Relaxed structures from a DFT study of a Ge dangling bond (backed by three Ge) near the interface of GeO2 on Ge(001)

They can include metastable forms and reference structures, such as a clean host or a free molecule. Learned potentials proposed many of the starting structures, and made any amorphous part.

A reaction's end (Ge124H6O63), relaxed in r2SCAN:
193
Lattice="11.3532 0 0 0 11.3532 0 0.4811 -0.3806 28.5721" pbc="T T T"
O 10.785 10.047 0.018
O 4.97 4.924 0.229
O 5.782 0.564 0.532
O 8.664 8.206 0.786
O 3.181 2.826 0.855
H 11.195 5.38 1.003
Ge 2.025 7.785 1.026
Ge 4.074 9.382 1.098
Ge 7.237 1.288 1.285
Ge 9.857 9.405 1.391
Ge 2.032 1.599 1.482
Ge 10.219 4.335 1.538
Ge 4.362 3.942 1.565
H 2.482 6.268 1.632
Ge 7.492 7.135 1.666
Ge 8.637 11.145 2.642
Ge 0.242 8.337 2.733
Ge 3.144 11.116 2.709
Ge 0.202 2.701 2.753
Ge 5.736 8.434 2.767
Ge 5.993 2.702 2.853
Ge 3.103 5.416 3.014
Ge 8.774 5.585 3.02
Ge 10.078 1.242 4.093
Ge 4.503 1.227 4.184
Ge 7.218 9.825 4.175
Ge 1.565 9.877 4.157
Ge 1.51 4.1 4.294
Ge 7.295 4.153 4.312
Ge 4.459 6.996 4.272
Ge 10.242 6.992 4.316
Ge 3.057 2.679 5.594
Ge 8.726 2.67 5.617
Ge 2.978 8.431 5.606
Ge 8.705 8.435 5.59
Ge 0.125 11.231 5.592
Ge 5.839 5.536 5.697
Ge 5.886 11.229 5.671
Ge 0.205 5.547 5.756
Ge 1.575 1.292 7
Ge 7.289 7.009 7.026
Ge 4.429 9.81 7.043
Ge 7.302 1.292 7.074
Ge 4.417 4.106 7.081
Ge 10.104 4.101 7.079
Ge 1.635 6.991 7.096
Ge 10.087 9.833 7.064
Ge 8.675 5.561 8.438
Ge 2.994 11.236 8.424
Ge 8.694 -0.114 8.514
Ge 0.197 2.703 8.473
Ge 5.866 2.703 8.477
Ge 3.031 5.555 8.51
Ge 0.165 8.397 8.466
Ge 5.858 8.398 8.463
Ge 4.403 1.291 9.862
Ge 10.137 1.3 9.913
Ge 1.591 4.128 9.912
Ge 7.271 4.162 9.867
Ge 4.465 6.978 9.911
Ge 10.086 6.967 9.876
Ge 1.603 9.815 9.86
Ge 7.251 9.818 9.913
Ge 0.209 -0.144 11.301
Ge 5.785 -0.124 11.298
Ge 3.026 2.707 11.321
Ge 8.714 2.777 11.27
Ge 5.86 5.537 11.322
Ge 11.502 5.554 11.298
Ge 3.03 8.424 11.288
Ge 8.675 8.382 11.313
Ge 7.207 1.387 12.593
Ge 1.633 1.248 12.738
Ge 1.59 6.999 12.659
Ge 7.251 6.961 12.745
Ge 10.135 9.795 12.702
Ge 4.426 4.143 12.755
Ge 10.111 4.153 12.764
Ge 4.391 9.829 12.789
Ge 8.633 -0.044 13.899
Ge 11.575 2.676 14.102
Ge 2.966 5.593 14.1
Ge 5.853 2.716 14.162
Ge 8.693 5.598 14.186
Ge 5.795 8.361 14.158
Ge 11.583 8.373 14.151
Ge 2.999 -0.122 14.292
Ge 7.322 9.856 15.325
Ge 10.066 1.236 15.387
Ge 1.628 4.114 15.51
Ge 7.262 4.162 15.578
Ge 4.281 7.013 15.62
Ge 10.186 6.958 15.606
Ge 4.524 1.261 15.672
Ge 1.557 9.771 15.738
Ge 9.17 8.951 16.595
Ge 8.936 2.864 16.792
Ge 10.898 10.768 16.752
Ge 3.335 3.035 16.931
Ge 11.353 5.242 16.926
Ge 5.645 5.458 16.892
Ge 6.028 11.119 16.909
O 10.094 4.069 17.331
Ge 2.952 8.384 17.271
O 4.5 4.248 17.532
H 6.907 0.603 17.834
O 6.383 6.453 18.179
O 8.393 8.868 18.202
O 8.442 2.133 18.337
H 0.58 5.565 18.282
O 10.822 0.161 18.381
O 2.5 2.489 18.4
Ge 4.687 9.723 18.384
O 2.086 7.379 18.535
O 3.935 11.094 19.229
O 10.654 7.482 19.293
O 6.74 3.915 19.548
O 5.5 8.759 19.645
O 1.127 9.687 19.626
Ge 6.358 7.24 19.747
Ge 9.198 8.409 19.68
Ge 8.23 3.003 19.829
Ge 0.948 7.953 19.751
Ge 11.124 10.761 19.921
Ge 2.611 2.989 20.07
O 9.64 3.954 20.187
O 3.83 4.221 20.261
O 1.12 3.757 20.519
O 7.957 7.48 20.462
O 9.761 9.83 20.545
Ge 5.495 4.43 20.693
Ge 3.962 0.229 20.893
O 5.644 6.153 20.934
O 11.623 0.653 21
O 2.922 1.608 21.085
O 8.007 1.905 21.168
O 5.597 0.661 21.338
Ge 10.941 3.836 21.344
O 1.216 7.522 21.421
O 3.459 10.229 21.864
Ge 6.525 1.923 22.102
O 10.833 5.367 22.136
O 5.845 3.536 22.153
O 10.672 2.642 22.589
O 5.661 8.44 22.553
Ge 11.364 1.039 22.684
Ge 0.398 6.697 22.744
Ge 4.378 9.502 23.152
O 10.328 -0.18 23.345
O 3.435 3.013 23.638
O 7.687 6.434 23.628
O 10.444 7.561 23.586
O 1.453 1.057 23.663
Ge 6.1 7.186 23.723
O 6.881 1.578 23.757
O 1.701 6.209 23.803
O 4.668 6.135 23.893
H 3.986 3.685 24.057
O 3.191 8.607 24.069
O 4.967 10.823 24.137
Ge 9.213 6.714 24.543
Ge 3.168 6.907 24.476
O 7.909 10.413 24.46
Ge 6.511 0.102 24.608
Ge 2.162 2.342 24.614
Ge 9.456 -0.168 24.87
O 0.958 3.573 24.89
O 9.951 5.202 25.035
O 6.021 8.214 25.155
H 9.322 1.22 25.454
Ge 11.17 4.336 25.95
O 8.729 7.615 25.976
O 10.119 10.057 26.017
O 2.875 1.657 26.061
O 3.056 6.617 26.197
O 6.421 0.613 26.278
O 1.56 10.462 26.301
O 0.525 7.885 26.471
Ge 7.089 7.971 26.504
O 10.363 3.019 26.789
Ge 11.53 9.551 26.86
Ge 2.652 0.24 27.046
O 0.688 5.255 27.167
O 6.418 6.548 27.253
Ge 1.636 6.75 27.254
O 4.153 10.73 27.383
O 6.894 9.401 27.495
Ge 5.904 10.872 27.528
O 8.058 4.255 27.721
Ge 9.368 3.191 28.235
O 1.826 0.668 28.524
O 8.675 1.586 28.526
Ge 6.964 5.414 28.476

A reaction's end (Ge124H6O63), relaxed in r2SCAN:
193
Lattice="11.3532 0 0 0 11.3532 0 0.4811 -0.3806 28.5721" pbc="T T T"
O 5.046 4.807 0.126
O 5.779 0.581 0.554
O 3.171 2.834 0.847
O 8.624 8.267 0.759
H 11.18 5.382 1
Ge 3.963 9.34 1.091
Ge 2.103 7.517 1.228
Ge 7.207 1.357 1.296
Ge 9.827 9.504 1.329
Ge 2.041 1.602 1.488
Ge 4.287 4.036 1.54
Ge 10.241 4.291 1.507
Ge 7.748 6.917 1.484
H 6.481 7.583 2.233
Ge 0.248 8.39 2.64
Ge 8.605 11.194 2.645
Ge 2.922 5.673 2.708
Ge 3.141 11.123 2.726
Ge 0.224 2.706 2.763
Ge 5.921 2.779 2.831
Ge 5.396 8.68 3.005
Ge 8.87 5.522 3.075
Ge 10.063 1.273 4.098
Ge 1.531 9.902 4.148
Ge 4.491 1.266 4.184
Ge 1.563 4.213 4.184
Ge 7.207 9.878 4.194
Ge 7.252 4.177 4.308
Ge 4.332 6.927 4.296
Ge 10.263 7.081 4.281
Ge 3.025 2.747 5.542
Ge 8.704 2.706 5.611
Ge 2.919 8.443 5.617
Ge 8.68 8.453 5.583
Ge 0.103 11.262 5.592
Ge 5.865 -0.075 5.685
Ge 0.219 5.592 5.698
Ge 5.809 5.576 5.695
Ge 1.567 1.344 6.967
Ge 10.106 4.151 7.037
Ge 7.265 7.034 7.021
Ge 4.4 9.833 7.027
Ge 7.294 1.328 7.084
Ge 4.402 4.124 7.069
Ge 1.596 7.012 7.114
Ge 10.066 9.857 7.056
Ge 2.974 -0.078 8.402
Ge 0.184 2.741 8.446
Ge 8.668 5.59 8.418
Ge 8.681 -0.089 8.512
Ge 5.846 2.731 8.475
Ge 3.018 5.577 8.501
Ge 5.837 8.43 8.453
Ge 11.486 8.423 8.473
Ge 1.588 9.848 9.843
Ge 4.388 1.312 9.855
Ge 10.131 1.333 9.895
Ge 1.577 4.151 9.902
Ge 7.263 4.19 9.853
Ge 4.451 7.002 9.9
Ge 10.062 6.989 9.878
Ge 7.235 9.843 9.907
Ge 0.199 -0.114 11.289
Ge 5.768 -0.102 11.293
Ge 3.013 2.73 11.314
Ge 8.703 2.8 11.257
Ge 5.851 5.563 11.31
Ge 11.49 5.577 11.291
Ge 8.654 8.405 11.312
Ge 3.015 8.451 11.274
Ge 7.197 1.408 12.582
Ge 1.582 7.02 12.648
Ge 1.625 1.268 12.732
Ge 4.419 4.165 12.746
Ge 7.233 6.983 12.743
Ge 10.126 9.821 12.689
Ge 10.1 4.172 12.756
Ge 4.378 9.847 12.783
Ge 8.622 -0.024 13.889
Ge 11.566 2.696 14.094
Ge 2.961 5.614 14.093
Ge 11.577 8.396 14.138
Ge 5.847 2.734 14.155
Ge 8.679 5.615 14.175
Ge 5.778 8.38 14.16
Ge 2.989 -0.104 14.288
Ge 7.315 9.873 15.319
Ge 10.059 1.253 15.376
Ge 1.625 4.128 15.502
Ge 7.256 4.178 15.576
Ge 4.269 7.028 15.628
Ge 10.179 6.974 15.583
Ge 4.521 1.275 15.666
Ge 1.551 9.785 15.737
Ge 9.162 8.957 16.584
Ge 10.885 10.777 16.736
Ge 8.94 2.884 16.785
Ge 6.027 -0.219 16.909
Ge 3.332 3.046 16.928
Ge 11.351 5.267 16.908
Ge 5.636 5.469 16.894
O 10.102 4.086 17.325
Ge 2.946 8.405 17.287
O 4.487 4.264 17.539
H 6.91 0.625 17.825
O 6.381 6.446 18.187
O 8.393 8.847 18.193
O 8.455 2.15 18.331
H 0.58 5.623 18.255
O 10.801 0.174 18.36
O 2.512 2.482 18.396
Ge 4.7 9.726 18.391
O 2.091 7.429 18.579
O 3.952 11.092 19.243
O 10.671 7.505 19.332
O 6.747 3.908 19.561
Ge 9.194 8.411 19.682
O 5.501 8.75 19.651
O 1.109 9.742 19.673
Ge 8.248 3.012 19.827
Ge 6.356 7.228 19.757
Ge 0.954 8.004 19.796
Ge 11.082 10.798 19.914
Ge 2.612 2.967 20.07
O 9.644 3.987 20.178
O 3.853 4.171 20.299
O 1.133 3.774 20.491
O 7.958 7.475 20.463
O 9.723 9.855 20.529
Ge 5.515 4.41 20.721
Ge 3.968 0.228 20.908
O 5.646 6.137 20.946
O 11.52 0.732 20.971
O 2.868 1.565 21.074
O 8.039 1.903 21.16
O 5.599 0.693 21.333
Ge 10.96 3.885 21.32
O 1.238 7.588 21.47
O 3.491 10.22 21.88
Ge 6.57 1.91 22.114
O 10.869 5.426 22.091
O 5.889 3.526 22.186
O 10.696 2.737 22.603
O 5.681 8.413 22.573
Ge 11.256 1.086 22.662
Ge 0.419 6.729 22.772
O 10.085 -0.039 23.243
Ge 4.409 9.492 23.169
O 3.441 2.808 23.62
O 10.446 7.56 23.615
O 1.306 0.973 23.702
O 6.977 1.521 23.748
O 7.702 6.418 23.691
Ge 6.112 7.173 23.761
O 1.702 6.243 23.861
H 3.949 3.534 24.003
O 4.67 6.136 23.952
O 3.217 8.618 24.099
O 5.011 10.825 24.131
Ge 3.178 6.927 24.539
Ge 6.552 0.082 24.635
Ge 2.123 2.232 24.603
Ge 9.24 6.708 24.592
O 7.915 10.337 24.584
Ge 9.509 -0.291 24.882
O 1.025 3.562 24.863
O 10.033 5.218 25.074
O 6.029 8.228 25.174
O 10.419 9.765 25.591
H 9.473 0.973 25.714
Ge 11.246 4.302 25.951
O 8.733 7.579 26.041
O 2.8 1.548 26.064
O 6.43 0.638 26.29
O 3.072 6.68 26.266
O 1.662 10.248 26.42
Ge 7.094 7.995 26.522
O 10.418 2.972 26.762
O 0.464 7.746 26.88
Ge 11.526 9.459 26.878
Ge 2.663 0.147 27.082
O 0.816 5.119 27.198
O 6.382 6.583 27.272
Ge 1.725 6.628 27.425
O 4.199 10.701 27.389
O 6.928 9.423 27.516
Ge 5.936 10.892 27.547
O 8.131 4.271 27.566
Ge 9.387 3.179 28.177
Ge 6.98 5.345 28.349
O 10.852 9.942 28.427
O 8.633 1.613 28.503
O 1.841 0.596 28.555

A reaction's end (Ge124H6O63), relaxed in r2SCAN:
193
Lattice="11.3532 0 0 0 11.3532 0 0.4811 -0.3806 28.5721" pbc="T T T"
O 5.042 4.87 0.182
O 5.795 0.526 0.542
O 8.707 8.206 0.811
O 3.189 2.865 0.882
H 11.222 5.393 0.972
Ge 4.076 9.357 1.226
Ge 7.203 1.323 1.31
Ge 9.881 9.432 1.38
Ge 2.045 1.633 1.505
Ge 10.254 4.35 1.532
Ge 4.341 4.031 1.571
Ge 7.504 7.157 1.685
Ge 2.311 7.696 1.91
Ge 8.661 11.189 2.645
Ge 3.155 11.152 2.749
Ge 0.244 2.751 2.791
Ge 5.774 8.445 2.84
Ge 5.957 2.758 2.869
Ge 3.042 5.597 2.902
Ge 0.193 8.419 2.882
Ge 8.796 5.599 3.021
Ge 10.12 1.269 4.112
Ge 4.521 1.258 4.218
Ge 7.266 9.854 4.2
Ge 1.594 4.176 4.279
Ge 7.323 4.162 4.327
Ge 4.524 6.959 4.334
Ge 1.608 9.939 4.257
Ge 10.228 6.998 4.381
Ge 3.068 2.717 5.608
Ge 8.755 2.685 5.629
Ge 3.041 8.438 5.64
Ge 8.711 8.453 5.641
Ge 0.137 -0.076 5.66
Ge 5.921 11.257 5.688
Ge 5.89 5.535 5.753
Ge 0.248 5.559 5.769
Ge 1.607 1.336 7.036
Ge 7.332 1.314 7.096
Ge 4.447 4.113 7.111
Ge 10.139 4.117 7.091
Ge 1.663 7.014 7.116
Ge 7.313 7.021 7.075
Ge 4.469 9.834 7.07
Ge 10.105 9.849 7.101
Ge 3.023 -0.094 8.441
Ge 8.712 -0.095 8.541
Ge 0.218 2.727 8.504
Ge 5.89 2.715 8.502
Ge 3.057 5.572 8.527
Ge 8.714 5.577 8.461
Ge 0.193 8.415 8.49
Ge 5.88 8.415 8.497
Ge 4.431 1.304 9.884
Ge 10.159 1.317 9.936
Ge 1.614 4.15 9.933
Ge 7.298 4.179 9.882
Ge 4.483 6.993 9.933
Ge 10.118 6.98 9.898
Ge 1.63 9.838 9.875
Ge 7.275 9.834 9.938
Ge 0.231 -0.13 11.318
Ge 5.804 -0.113 11.319
Ge 3.047 2.722 11.333
Ge 8.734 2.794 11.287
Ge 5.883 5.551 11.336
Ge 11.527 5.57 11.321
Ge 3.047 8.44 11.305
Ge 8.7 8.393 11.325
Ge 7.226 1.402 12.604
Ge 1.654 1.265 12.749
Ge 1.608 7.016 12.677
Ge 10.155 9.805 12.713
Ge 4.443 4.156 12.764
Ge 10.131 4.168 12.78
Ge 7.275 6.975 12.755
Ge 4.409 9.842 12.803
Ge 8.65 -0.033 13.903
Ge 0.24 2.689 14.114
Ge 2.983 5.603 14.108
Ge 5.866 2.725 14.168
Ge 8.712 5.613 14.199
Ge 0.24 8.382 14.166
Ge 5.815 8.372 14.163
Ge 3.014 -0.108 14.299
Ge 7.335 9.871 15.328
Ge 10.082 1.245 15.388
Ge 1.64 4.129 15.521
Ge 7.271 4.175 15.576
Ge 4.304 7.022 15.618
Ge 10.2 6.968 15.63
Ge 4.54 1.27 15.679
Ge 1.566 9.789 15.737
Ge 9.179 8.968 16.6
Ge 8.933 2.864 16.779
Ge 10.91 10.783 16.759
Ge 3.349 3.044 16.929
Ge 11.357 5.238 16.947
Ge 5.656 5.465 16.895
Ge 6.031 11.117 16.918
Ge 2.954 8.383 17.245
O 10.09 4.065 17.325
O 4.511 4.257 17.537
H 6.901 0.589 17.86
O 6.402 6.444 18.19
O 8.381 8.901 18.202
O 8.416 2.12 18.312
H 0.57 5.515 18.32
O 10.834 0.175 18.393
O 2.517 2.492 18.399
Ge 4.673 9.718 18.374
O 2.068 7.345 18.468
O 10.624 7.47 19.243
O 3.916 11.092 19.217
O 6.725 3.902 19.546
O 5.477 8.75 19.639
O 1.13 9.647 19.561
Ge 6.355 7.244 19.748
Ge 0.929 7.917 19.681
Ge 9.19 8.416 19.667
Ge 8.209 2.976 19.81
Ge 11.152 10.736 19.909
Ge 2.621 3.005 20.062
O 9.638 3.902 20.152
O 3.818 4.259 20.259
O 1.116 3.741 20.515
O 7.951 7.5 20.464
O 9.789 9.814 20.546
Ge 5.489 4.429 20.694
Ge 3.953 0.231 20.879
O 5.666 6.15 20.947
O 11.703 0.576 21.018
O 2.963 1.641 21.09
O 7.989 1.883 21.154
O 5.595 0.617 21.342
Ge 10.927 3.782 21.319
O 1.186 7.475 21.351
O 3.424 10.246 21.857
Ge 6.509 1.899 22.089
O 5.819 3.508 22.141
O 10.786 5.313 22.106
O 10.654 2.572 22.548
O 5.641 8.462 22.506
Ge 11.386 0.988 22.684
Ge 11.707 6.659 22.666
Ge 4.355 9.507 23.128
O 10.357 -0.225 23.371
O 7.652 6.417 23.535
O 10.411 7.523 23.521
O 1.484 1.029 23.648
Ge 6.075 7.176 23.641
O 6.851 1.563 23.749
O 3.413 3.047 23.676
O 1.663 6.17 23.716
O 4.652 6.108 23.778
O 3.162 8.574 24.002
H 4.034 3.606 24.157
O 4.942 10.799 24.152
Ge 3.149 6.863 24.341
O 7.891 10.404 24.448
Ge 9.164 6.683 24.463
Ge 6.489 0.09 24.607
Ge 2.144 2.322 24.618
O 0.875 3.508 24.821
Ge 9.428 -0.155 24.862
O 9.838 5.132 24.932
O 5.978 8.161 25.103
H 9.263 1.255 25.38
Ge 11.049 4.258 25.843
O 8.7 7.618 25.881
O 2.844 1.674 26.086
O 2.999 6.539 26.058
O 10.077 10.154 26.102
O 6.409 0.608 26.275
O 0.479 7.93 26.278
O 1.561 10.481 26.3
Ge 7.062 7.957 26.446
O 10.31 2.961 26.757
Ge 11.523 9.568 26.826
O 0.538 5.253 27.018
Ge 1.511 6.701 26.969
Ge 2.649 0.249 27.072
O 6.428 6.54 27.228
O 6.86 9.38 27.445
O 4.148 10.738 27.397
Ge 5.898 10.865 27.531
O 8.145 4.343 27.714
Ge 9.377 3.2 28.242
H 1.942 6.97 28.44
O 8.622 1.628 28.54
Ge 6.991 5.439 28.474
O 1.831 0.682 28.553
O 11.351 9.545 28.567

A reaction's end (Ge124H6O63), relaxed in HSE06:
193
Lattice="11.3532 0 0 0 11.3532 0 0.4811 -0.3806 28.5721" pbc="T T T"
O 8.207 1.968 -0.001
O 10.71 10.112 0.023
O 4.966 4.943 0.261
O 5.803 0.546 0.535
O 8.654 8.218 0.822
O 3.172 2.839 0.889
H 11.195 5.389 1.016
Ge 2.036 7.764 1.066
Ge 4.083 9.386 1.104
Ge 7.235 1.281 1.304
Ge 9.843 9.421 1.403
Ge 2.031 1.604 1.499
Ge 10.217 4.343 1.548
Ge 4.361 3.946 1.579
H 2.443 6.217 1.649
Ge 7.487 7.139 1.682
Ge 0.234 8.346 2.736
Ge 3.141 11.116 2.721
Ge 8.631 11.148 2.669
Ge 0.197 2.704 2.76
Ge 5.73 8.438 2.782
Ge 5.988 2.697 2.862
Ge 3.106 5.42 3.034
Ge 8.768 5.586 3.03
Ge 10.075 1.247 4.106
Ge 4.497 1.228 4.194
Ge 7.21 9.827 4.191
Ge 1.559 9.88 4.163
Ge 1.5 4.102 4.301
Ge 7.289 4.152 4.319
Ge 4.458 7.008 4.289
Ge 10.238 6.998 4.319
Ge 3.052 2.684 5.597
Ge 8.722 2.673 5.623
Ge 2.969 8.438 5.613
Ge 8.702 8.438 5.594
Ge 0.12 11.234 5.599
Ge 5.832 5.536 5.703
Ge 5.88 11.234 5.681
Ge 0.2 5.555 5.759
Ge 1.572 1.296 7.001
Ge 7.286 7.01 7.025
Ge 4.423 9.813 7.048
Ge 7.3 1.295 7.08
Ge 4.413 4.107 7.086
Ge 10.1 4.106 7.08
Ge 1.632 6.995 7.101
Ge 10.084 9.834 7.067
Ge 2.989 -0.112 8.426
Ge 8.671 5.566 8.438
Ge 8.691 -0.113 8.515
Ge 0.194 2.706 8.471
Ge 5.862 2.705 8.479
Ge 3.028 5.557 8.511
Ge 0.16 8.399 8.467
Ge 5.856 8.399 8.461
Ge 4.4 1.294 9.861
Ge 10.135 1.303 9.909
Ge 1.587 4.13 9.91
Ge 7.267 4.166 9.864
Ge 4.463 6.98 9.906
Ge 10.082 6.971 9.875
Ge 1.598 9.819 9.857
Ge 7.248 9.819 9.91
Ge 0.205 -0.141 11.296
Ge 5.781 -0.124 11.293
Ge 3.023 2.71 11.318
Ge 8.712 2.78 11.263
Ge 5.856 5.54 11.317
Ge 11.499 5.556 11.293
Ge 3.028 8.427 11.279
Ge 8.672 8.385 11.311
Ge 7.206 1.389 12.581
Ge 1.59 7.001 12.648
Ge 1.63 1.248 12.73
Ge 4.423 4.147 12.75
Ge 7.246 6.964 12.736
Ge 10.133 9.8 12.699
Ge 10.11 4.154 12.756
Ge 4.387 9.83 12.781
Ge 8.63 -0.038 13.892
Ge 5.852 2.714 14.146
Ge 11.573 2.678 14.092
Ge 2.964 5.598 14.092
Ge 5.79 8.363 14.149
Ge 11.586 8.376 14.136
Ge 8.688 5.599 14.17
Ge 2.995 -0.122 14.281
Ge 7.316 9.86 15.312
Ge 10.062 1.245 15.38
Ge 1.624 4.115 15.497
Ge 7.26 4.161 15.559
Ge 4.278 7.019 15.612
Ge 10.185 6.961 15.578
Ge 4.521 1.262 15.653
Ge 1.555 9.772 15.725
Ge 9.173 8.953 16.567
Ge 10.897 10.77 16.733
Ge 8.933 2.874 16.786
Ge 3.335 3.033 16.909
Ge 11.346 5.25 16.903
Ge 5.644 5.455 16.869
Ge 6.023 11.124 16.898
O 10.083 4.087 17.305
Ge 2.95 8.39 17.263
O 4.502 4.243 17.493
H 6.911 0.614 17.811
O 6.394 6.426 18.158
O 8.413 8.849 18.174
O 8.436 2.151 18.328
H 0.584 5.586 18.251
O 10.835 0.141 18.365
O 2.526 2.473 18.38
Ge 4.688 9.725 18.376
O 2.084 7.39 18.521
O 3.954 11.078 19.249
O 10.66 7.479 19.289
O 6.741 3.911 19.555
O 5.513 8.736 19.598
O 1.119 9.674 19.625
Ge 6.364 7.222 19.715
Ge 0.949 7.946 19.742
Ge 9.201 8.397 19.656
Ge 8.228 3.007 19.824
Ge 11.125 10.751 19.907
Ge 2.614 2.974 20.045
O 9.636 3.951 20.186
O 3.836 4.195 20.243
O 7.958 7.469 20.424
O 1.112 3.727 20.468
O 9.757 9.823 20.508
Ge 5.491 4.427 20.683
Ge 3.973 0.228 20.903
O 5.635 6.148 20.895
O 11.629 0.624 20.997
O 2.926 1.601 21.063
O 7.998 1.916 21.162
Ge 10.953 3.829 21.317
O 5.594 0.684 21.351
O 1.206 7.514 21.408
O 3.487 10.237 21.886
Ge 6.53 1.937 22.106
O 5.844 3.542 22.142
O 10.877 5.345 22.128
O 10.693 2.633 22.553
O 5.662 8.425 22.568
Ge 11.372 1.033 22.669
Ge 0.407 6.691 22.736
Ge 4.399 9.501 23.169
O 10.326 -0.164 23.337
O 7.685 6.424 23.639
O 10.443 7.527 23.579
O 1.445 1.067 23.663
O 3.429 3.017 23.673
Ge 6.101 7.174 23.732
O 6.881 1.593 23.758
O 1.712 6.234 23.796
O 4.665 6.138 23.91
H 3.967 3.696 24.09
O 3.217 8.609 24.087
O 5.005 10.814 24.143
Ge 9.211 6.702 24.544
Ge 3.172 6.914 24.489
O 7.922 10.443 24.467
Ge 6.528 0.125 24.617
Ge 2.151 2.337 24.627
Ge 9.48 -0.174 24.87
O 0.947 3.558 24.915
O 9.956 5.206 25.061
O 6.028 8.194 25.159
H 9.37 1.206 25.481
Ge 11.167 4.33 25.968
O 8.72 7.61 25.964
O 10.162 10.027 25.972
O 2.849 1.645 26.07
O 3.043 6.624 26.205
O 6.43 0.616 26.287
O 1.574 10.44 26.348
Ge 7.091 7.967 26.505
O 0.525 7.879 26.568
O 10.348 3.029 26.809
Ge 11.529 9.552 26.89
Ge 2.656 0.237 27.064
O 0.698 5.243 27.175
O 6.436 6.55 27.267
Ge 1.647 6.729 27.287
O 4.166 10.753 27.39
O 6.883 9.401 27.478
Ge 5.912 10.875 27.531
O 8.042 4.24 27.766
Ge 9.361 3.189 28.255
O 1.843 0.67 28.541
Ge 6.959 5.416 28.492
